Relaxed surfaces of Pd3Rh4 (R-3m)

Miller indices refer to the conventional cell with roughly a = 2.7 Å, c = 46.2 Å. A slab's termination, or an adsorbate's site, needn't be the most stable one. Unless it was free, the lattice is the bulk crystal's, which may come from another functional.

A (0001) slab (Pd3Rh4), relaxed in RPBE:
7
Lattice="2.7635 0 0 -1.3817 2.3932 0 0 0 27.7712" pbc="T T F"
Pd 0 0 7.18
Rh 0 1.595 9.464
Rh 1.382 0.798 11.593
Pd 0 0 13.886
Rh 0 1.595 16.178
Rh 1.382 0.798 18.307
Pd 0 0 20.592

A (0001) slab with H added as an adsorbate (HPd12Rh16), relaxed in RPBE with the first 20 atoms held:
29
Lattice="5.5269 0 0 -2.7635 4.7865 0 0 0 27.7712" pbc="T T F"
Pd 0 0 5.93
Pd 2.763 0 5.93
Pd -1.382 2.393 5.93
Pd 1.382 2.393 5.93
Rh 0 1.595 8.214
Rh 2.763 1.595 8.214
Rh -1.382 3.989 8.214
Rh 1.382 3.989 8.214
Rh 1.382 0.798 10.343
Rh 4.145 0.798 10.343
Rh 0 3.191 10.343
Rh 2.763 3.191 10.343
Pd 0 0 12.636
Pd 2.763 0 12.636
Pd -1.382 2.393 12.636
Pd 1.382 2.393 12.636
Rh 0 1.595 14.928
Rh 2.763 1.595 14.928
Rh -1.382 3.989 14.928
Rh 1.382 3.989 14.928
Rh 1.382 0.798 17.065
Rh 4.145 0.798 17.072
Rh 0.001 3.191 17.065
Rh 2.763 3.191 17.065
Pd 1.382 2.393 19.347
Pd 2.776 0.007 19.38
Pd 5.515 0.007 19.38
Pd 4.145 2.379 19.38
H -1.382 3.989 20.237

A (0001) slab with H added as an adsorbate (HPd12Rh16), relaxed in RPBE with the first 20 atoms held:
29
Lattice="5.5269 0 0 -2.7635 4.7865 0 0 0 27.7712" pbc="T T F"
Pd 0 0 5.93
Pd 2.763 0 5.93
Pd -1.382 2.393 5.93
Pd 1.382 2.393 5.93
Rh 0 1.595 8.214
Rh 2.763 1.595 8.214
Rh -1.382 3.989 8.214
Rh 1.382 3.989 8.214
Rh 1.382 0.798 10.343
Rh 4.145 0.798 10.343
Rh 0 3.191 10.343
Rh 2.763 3.191 10.343
Pd 0 0 12.636
Pd 2.763 0 12.636
Pd -1.382 2.393 12.636
Pd 1.382 2.393 12.636
Rh 0 1.595 14.928
Rh 2.763 1.595 14.928
Rh -1.382 3.989 14.928
Rh 1.382 3.989 14.928
Rh 1.382 0.798 17.068
Rh 4.145 0.796 17.063
Rh 0.002 3.192 17.063
Rh 2.762 3.192 17.063
Pd -1.382 2.393 19.323
Pd 1.382 2.407 19.389
Pd 0.012 4.78 19.389
Pd 2.751 4.78 19.389
H 1.382 0.798 20.238

A (0001) slab with H added as an adsorbate (HPd12Rh16), relaxed in RPBE with the first 20 atoms held:
29
Lattice="5.5269 0 0 -2.7635 4.7865 0 0 0 27.7712" pbc="T T F"
Pd 0 0 5.93
Pd 2.763 0 5.93
Pd -1.382 2.393 5.93
Pd 1.382 2.393 5.93
Rh 0 1.595 8.214
Rh 2.763 1.595 8.214
Rh -1.382 3.989 8.214
Rh 1.382 3.989 8.214
Rh 1.382 0.798 10.343
Rh 4.145 0.798 10.343
Rh 0 3.191 10.343
Rh 2.763 3.191 10.343
Pd 0 0 12.636
Pd 2.763 0 12.636
Pd -1.382 2.393 12.636
Pd 1.382 2.393 12.636
Rh 0 1.595 14.928
Rh 2.763 1.595 14.928
Rh -1.382 3.989 14.928
Rh 1.382 3.989 14.928
Rh 1.377 0.795 17.074
Rh 4.15 0.795 17.074
Rh 0 3.191 17.061
Rh 2.763 3.196 17.074
Pd 0 0 19.4
Pd 2.763 0.002 19.352
Pd 1.383 2.392 19.352
Pd 4.144 2.392 19.352
H 0 0 20.959
